Relaxed crystal structures

Ti3SiN2 (P-3m1), relaxed in r2SCAN:
{"group": "P-3m1", "cell": {"a": 2.982, "c": 8.95}, "sites": [["Ti", "1a", 0, 0, 0], ["N", "2d", "1/3", "2/3", 0.1385], ["Ti", "2d", "1/3", "2/3", 0.7333], ["Si", "1b", 0, 0, 0.5]]}
